Relaxed structures from a DFT study of one Au atom on free-standing pristine monolayer 1T-SnS2

They can include metastable forms and reference structures, such as a clean host or a free molecule. Learned potentials proposed many of the starting structures, and made any amorphous part.

A slab (AuS32Sn16, net moment 1 μB), relaxed in r2SCAN+rVV10:
49
Lattice="14.6204 0 0 -7.3102 12.6617 0 0 0 17" pbc="T T F"
S 0.902 2.657 6.34
S 4.588 2.65 6.346
S 8.2 2.651 6.346
S 11.887 2.656 6.34
S 6.395 5.78 6.346
S 4.547 8.97 6.341
S 8.241 8.969 6.34
S -4.561 12.118 6.34
S 2.729 12.118 6.341
S 6.394 12.135 6.348
S -0.915 5.794 6.365
S 2.739 5.804 6.357
S 10.048 5.804 6.357
S -2.752 8.974 6.365
S 0.921 8.975 6.366
S -0.916 12.136 6.357
Sn -0.915 1.616 7.766
Sn 2.781 1.608 7.794
Sn 6.394 1.577 7.832
Sn 10.007 1.608 7.793
Sn -2.746 4.756 7.825
Sn 0.914 4.756 7.828
Sn 4.56 4.753 7.828
Sn 8.228 4.753 7.831
Sn -4.566 7.91 7.827
Sn -0.916 7.915 7.831
Sn 2.735 7.91 7.827
Sn 6.394 7.866 7.794
Sn -6.371 11.064 7.764
Sn -2.737 11.079 7.826
Sn 0.905 11.078 7.827
Sn 4.539 11.065 7.767
S 0.894 0.518 9.289
S 4.587 0.52 9.291
S 8.202 0.52 9.291
S 11.895 0.519 9.29
S -0.916 3.682 9.283
S 2.743 3.716 9.291
S 6.394 3.695 9.284
S 10.047 3.715 9.29
S 4.55 6.845 9.29
S 8.239 6.846 9.291
S -2.753 6.854 9.296
S 0.92 6.855 9.297
S -4.581 10.031 9.282
S -0.916 10.035 9.296
S 2.749 10.031 9.283
S 6.395 10.045 9.29
Au 6.394 12.136 10.66

A slab (AuS32Sn16, net moment 1 μB), relaxed in r2SCAN+rVV10:
49
Lattice="14.6204 0 0 -7.3102 12.6617 0 0 0 17" pbc="T T F"
S 1.111 2.754 6.862
S 11.678 2.754 6.861
S 6.395 11.905 6.861
S 6.395 5.804 7.043
S -2.731 8.977 7.031
S 0.9 8.977 7.031
S -0.916 12.121 7.031
S 4.556 2.64 7.056
S 8.233 2.64 7.056
S -0.916 5.812 7.055
S 2.735 5.794 7.056
S 10.054 5.794 7.056
S 4.574 8.978 7.056
S 8.216 8.979 7.056
S -4.564 12.131 7.055
S 2.733 12.131 7.055
Sn -0.916 1.584 7.537
Sn 2.78 1.56 8.546
Sn 6.394 1.576 8.508
Sn 10.009 1.561 8.545
Sn -2.743 4.796 8.545
Sn 0.912 4.795 8.546
Sn 4.572 4.752 8.517
Sn 8.217 4.752 8.517
Sn -4.564 7.919 8.508
Sn -0.916 7.932 8.509
Sn 2.732 7.919 8.509
Sn 6.394 7.908 8.517
Sn -6.358 11.057 8.546
Sn -2.727 11.071 8.509
Sn 0.896 11.071 8.509
Sn 4.527 11.057 8.546
S 4.606 0.513 9.985
S 8.183 0.513 9.985
S 2.718 3.681 9.971
S 6.394 3.704 9.978
S 10.071 3.682 9.97
S -2.75 6.901 9.985
S 0.918 6.901 9.985
S 4.576 6.854 9.978
S 8.213 6.854 9.978
S -4.538 9.999 9.985
S -0.916 10.025 9.98
S 2.707 9.999 9.985
S 6.395 10.05 9.971
S 1.153 0.389 10.096
S 11.634 0.389 10.097
Au 13.703 1.585 10.139
S -0.916 3.975 10.097

A slab (AuS32Sn16, net moment 1 μB), relaxed in r2SCAN+rVV10:
49
Lattice="14.6204 0 0 -7.3102 12.6617 0 0 0 17" pbc="T T F"
S 0.912 2.596 6.347
S 4.577 2.58 6.341
S 11.867 2.58 6.34
S -0.907 5.779 6.339
S 2.731 5.779 6.34
S 6.415 5.773 6.346
S 10.029 5.773 6.346
S 8.222 8.903 6.346
S -4.552 12.091 6.34
S 6.375 12.091 6.339
S 8.222 2.596 6.357
S -2.744 8.927 6.356
S 0.912 8.917 6.364
S 4.568 8.926 6.356
S -0.925 12.097 6.365
S 2.748 12.097 6.364
Sn 2.767 1.525 7.764
Sn 6.401 1.538 7.827
Sn 10.043 1.539 7.826
Sn 13.677 1.524 7.763
Sn 0.912 4.738 7.763
Sn 4.609 4.731 7.795
Sn 8.222 4.699 7.829
Sn 11.835 4.73 7.795
Sn -0.918 7.879 7.825
Sn 2.741 7.878 7.825
Sn 6.389 7.875 7.829
Sn 10.056 7.875 7.829
Sn -2.739 11.032 7.826
Sn 0.911 11.037 7.83
Sn 4.562 11.032 7.825
Sn 8.222 10.988 7.794
S 0.912 0.506 9.288
S 4.556 0.491 9.282
S 8.222 0.495 9.296
S 11.888 0.491 9.281
S -0.898 3.641 9.289
S 2.721 3.641 9.288
S 6.415 3.642 9.291
S 10.029 3.642 9.29
S -2.746 6.838 9.29
S 0.912 6.805 9.281
S 4.57 6.839 9.29
S 8.222 6.816 9.283
S -4.554 9.968 9.29
S -0.925 9.977 9.295
S 2.748 9.977 9.295
S 6.377 9.968 9.29
Au 0.912 2.597 10.661

A slab (AuS32Sn16, net moment 1 μB), relaxed in r2SCAN+rVV10:
49
Lattice="14.6204 0 0 -7.3102 12.6617 0 0 0 17" pbc="T T F"
S 1.07 2.668 6.71
S 11.718 2.669 6.711
S -0.916 5.837 6.715
S 4.555 2.641 6.832
S 8.234 2.641 6.832
S 2.771 5.815 6.773
S 6.395 5.827 6.819
S 10.018 5.815 6.773
S -2.747 9.007 6.793
S 0.915 9.007 6.792
S -0.916 12.119 6.829
S 4.589 9.029 6.888
S 8.2 9.03 6.888
S 6.395 12.035 6.933
S -4.601 12.141 6.922
S 2.769 12.142 6.922
Sn -0.916 1.752 7.828
Sn -2.756 4.813 8.198
Sn 0.925 4.812 8.197
Sn -0.916 7.933 8.218
Sn 6.394 1.582 8.285
Sn 4.578 4.758 8.278
Sn 8.211 4.758 8.278
Sn -4.567 7.917 8.271
Sn 2.735 7.917 8.27
Sn 6.395 7.91 8.332
Sn -2.73 11.073 8.314
Sn 0.899 11.073 8.314
Sn 2.792 1.591 8.361
Sn 9.997 1.591 8.362
Sn -6.359 11.053 8.458
Sn 4.527 11.052 8.457
S -0.916 3.784 9.589
S 2.703 3.73 9.723
S 6.394 3.711 9.747
S 10.086 3.73 9.724
S -2.72 6.849 9.697
S 0.888 6.848 9.696
S 4.621 0.523 9.785
S 8.168 0.523 9.785
S 4.558 6.833 9.758
S 8.231 6.833 9.758
S -4.501 9.945 9.809
S 2.669 9.945 9.809
S -0.916 9.999 9.752
S 6.394 9.989 9.867
S 1.333 0.334 10.113
S 11.456 0.334 10.113
Au 13.705 0.723 10.29

A slab (AuS32Sn16, net moment 1 μB), relaxed in r2SCAN+rVV10:
49
Lattice="14.6204 0 0 -7.3102 12.6617 0 0 0 17" pbc="T T F"
Au 13.705 1.583 6.861
S 1.155 2.779 6.905
S 11.635 2.779 6.905
S 6.395 11.855 6.905
S 4.606 2.654 7.016
S 8.183 2.654 7.016
S -0.916 5.779 7.031
S 2.772 5.83 7.016
S 6.394 5.804 7.021
S 10.017 5.83 7.016
S 4.561 8.928 7.016
S 8.228 8.928 7.016
S -2.734 8.975 7.023
S 0.903 8.975 7.023
S -4.593 12.148 7.031
S -0.916 12.125 7.023
S 2.761 12.148 7.031
Sn 2.78 1.607 8.456
Sn 6.395 1.592 8.492
Sn 10.009 1.607 8.456
Sn 0.952 4.772 8.455
Sn 4.583 4.758 8.492
Sn 8.206 4.758 8.492
Sn 11.837 4.772 8.456
Sn -0.916 7.921 8.484
Sn 2.747 7.91 8.493
Sn 6.395 7.896 8.492
Sn 10.042 7.91 8.492
Sn 4.567 11.033 8.456
Sn 8.222 11.033 8.456
Sn -2.738 11.077 8.484
Sn 0.907 11.077 8.485
Sn -0.916 1.584 9.462
S 4.556 0.528 9.945
S 8.233 0.528 9.945
S 2.746 3.698 9.946
S 10.042 3.698 9.946
S -2.737 6.851 9.945
S 0.906 6.85 9.945
S -4.575 10.035 9.945
S 2.744 10.035 9.945
S 6.395 10.017 9.946
S 6.395 3.708 9.97
S 4.579 6.852 9.971
S 8.21 6.852 9.97
S -0.916 10.025 9.959
S 1.11 0.414 10.139
S 11.679 0.414 10.139
S -0.916 3.924 10.139
